Relaxed structures from a DFT study of TiH(NH) adsorbed on N/Ti-terminated TiN(100)

They can include metastable forms and reference structures, such as a clean host or a free molecule. Learned potentials proposed many of the starting structures, and made any amorphous part.

A slab (H2N49Ti49), relaxed in rev-vdW-DF2 with the first 48 atoms held:
100
Lattice="10.7848 0 0 -4.148 9.9552 0 0 0 22.5" pbc="T T F"
N 0.01 0 6
Ti 2.084 0.415 6
N 4.158 0.83 6
Ti 6.232 1.244 6
N 8.306 1.659 6
Ti -0.405 2.074 6
N 1.669 2.489 6
Ti 3.743 2.904 6
N 5.817 3.318 6
Ti 7.891 3.733 6
N -0.82 4.148 6
Ti 1.254 4.563 6
N 3.328 4.978 6
Ti 5.402 5.392 6
N 7.476 5.807 6
Ti -1.234 6.222 6
N 0.84 6.637 6
Ti 2.914 7.052 6
N 4.988 7.466 6
Ti 7.062 7.881 6
N -1.649 8.296 6
Ti 0.425 8.711 6
N 2.499 9.126 6
Ti 4.573 9.54 6
Ti 0.01 0 8.115
N 2.084 0.415 8.115
Ti 4.158 0.83 8.115
N 6.232 1.244 8.115
Ti 8.306 1.659 8.115
N -0.405 2.074 8.115
Ti 1.669 2.489 8.115
N 3.743 2.904 8.115
Ti 5.817 3.318 8.115
N 7.891 3.733 8.115
Ti -0.82 4.148 8.115
N 1.254 4.563 8.115
Ti 3.328 4.978 8.115
N 5.402 5.392 8.115
Ti 7.476 5.807 8.115
N -1.234 6.222 8.115
Ti 0.84 6.637 8.115
N 2.914 7.052 8.115
Ti 4.988 7.466 8.115
N 7.062 7.881 8.115
Ti -1.649 8.296 8.115
N 0.425 8.711 8.115
Ti 2.499 9.126 8.115
N 4.573 9.54 8.115
Ti 2.05 0.405 10.23
N 4.154 0.828 10.245
Ti 6.254 1.221 10.232
N 8.307 1.657 10.246
Ti -0.411 2.047 10.217
N 1.669 2.488 10.241
Ti 3.748 2.899 10.209
N 5.816 3.313 10.239
Ti 7.891 3.72 10.218
N -0.818 4.148 10.238
Ti 1.256 4.564 10.212
N 3.328 4.978 10.239
Ti 5.401 5.401 10.22
N 7.479 5.81 10.239
Ti -1.235 6.231 10.21
N 0.841 6.639 10.24
Ti 2.92 7.077 10.232
N 4.988 7.467 10.247
Ti 7.042 7.904 10.217
N -1.649 8.298 10.242
Ti 0.446 8.717 10.226
N 2.506 9.128 10.247
Ti 4.583 9.542 10.309
N -4.138 9.954 10.272
Ti 4.144 0.845 12.233
Ti 1.666 2.502 12.232
Ti 5.802 3.322 12.231
Ti -0.803 4.169 12.225
Ti 3.315 4.964 12.23
Ti 7.497 5.796 12.226
Ti 0.84 6.622 12.233
Ti -1.639 8.281 12.231
Ti 8.297 1.762 12.287
N -0.395 2.112 12.332
Ti 5.014 7.365 12.286
N 7.082 7.851 12.331
N 2.095 0.419 12.402
N 6.216 1.263 12.367
N 3.742 2.903 12.378
N 7.894 3.747 12.392
N 1.255 4.562 12.382
N 5.405 5.378 12.393
N -1.233 6.222 12.378
N 2.907 7.025 12.366
N 0.407 8.705 12.389
Ti 2.403 9.107 12.354
N 4.571 9.54 12.366
Ti 0.081 0.011 12.475
Ti 4.564 9.55 14.247
H 2.67 9.157 14.291
N 6.353 9.89 14.516
H 0.544 0.073 15.102

A slab (H2N49Ti49, net moment 1 μB), relaxed in rev-vdW-DF2 with the first 48 atoms held:
100
Lattice="10.7848 0 0 -4.148 9.9552 0 0 0 22.5" pbc="T T F"
N 0.01 0 6
Ti 2.084 0.415 6
N 4.158 0.83 6
Ti 6.232 1.244 6
N 8.306 1.659 6
Ti -0.405 2.074 6
N 1.669 2.489 6
Ti 3.743 2.904 6
N 5.817 3.318 6
Ti 7.891 3.733 6
N -0.82 4.148 6
Ti 1.254 4.563 6
N 3.328 4.978 6
Ti 5.402 5.392 6
N 7.476 5.807 6
Ti -1.234 6.222 6
N 0.84 6.637 6
Ti 2.914 7.052 6
N 4.988 7.466 6
Ti 7.062 7.881 6
N -1.649 8.296 6
Ti 0.425 8.711 6
N 2.499 9.126 6
Ti 4.573 9.54 6
Ti 0.01 0 8.115
N 2.084 0.415 8.115
Ti 4.158 0.83 8.115
N 6.232 1.244 8.115
Ti 8.306 1.659 8.115
N -0.405 2.074 8.115
Ti 1.669 2.489 8.115
N 3.743 2.904 8.115
Ti 5.817 3.318 8.115
N 7.891 3.733 8.115
Ti -0.82 4.148 8.115
N 1.254 4.563 8.115
Ti 3.328 4.978 8.115
N 5.402 5.392 8.115
Ti 7.476 5.807 8.115
N -1.234 6.222 8.115
Ti 0.84 6.637 8.115
N 2.914 7.052 8.115
Ti 4.988 7.466 8.115
N 7.062 7.881 8.115
Ti -1.649 8.296 8.115
N 0.425 8.711 8.115
Ti 2.499 9.126 8.115
N 4.573 9.54 8.115
N 0.012 0 10.24
Ti 2.103 0.446 10.227
Ti 6.201 1.247 10.218
N 8.306 1.659 10.241
Ti -0.382 2.085 10.224
N 1.672 2.487 10.242
Ti 7.891 3.737 10.217
N -0.817 4.148 10.239
Ti 1.266 4.532 10.231
Ti 5.403 5.389 10.219
N 7.479 5.808 10.237
Ti -1.233 6.212 10.209
N 0.839 6.639 10.242
Ti 2.917 7.05 10.213
N 4.988 7.468 10.234
Ti 7.06 7.877 10.211
N -1.65 8.297 10.242
Ti 0.422 8.749 10.23
N 2.497 9.128 10.239
Ti 4.565 9.537 10.209
N 4.158 0.83 10.263
Ti 3.733 2.877 10.347
N 5.813 3.317 10.263
N 3.329 4.97 10.253
Ti 8.319 1.65 12.225
Ti -0.831 4.163 12.233
Ti 7.478 5.824 12.231
Ti 0.827 6.643 12.226
Ti 5.002 7.476 12.228
Ti -1.661 8.289 12.231
Ti 2.518 9.122 12.227
Ti 6.636 9.934 12.226
N 2.058 0.382 12.33
N 6.265 1.242 12.335
Ti 1.578 2.471 12.334
Ti 5.891 3.344 12.282
Ti 3.333 5.063 12.26
Ti 4.175 0.75 12.424
N -0.428 2.069 12.378
N 3.733 2.909 12.443
N 7.893 3.738 12.388
N 1.244 4.585 12.373
N 5.414 5.413 12.369
N -1.234 6.224 12.378
N 2.918 7.059 12.384
N 7.062 7.883 12.382
N 0.431 8.683 12.385
N 4.573 9.542 12.379
H 1.754 2.545 14.286
Ti 3.57 2.673 14.357
N 4.198 0.996 14.515
H 4.701 0.316 15.091
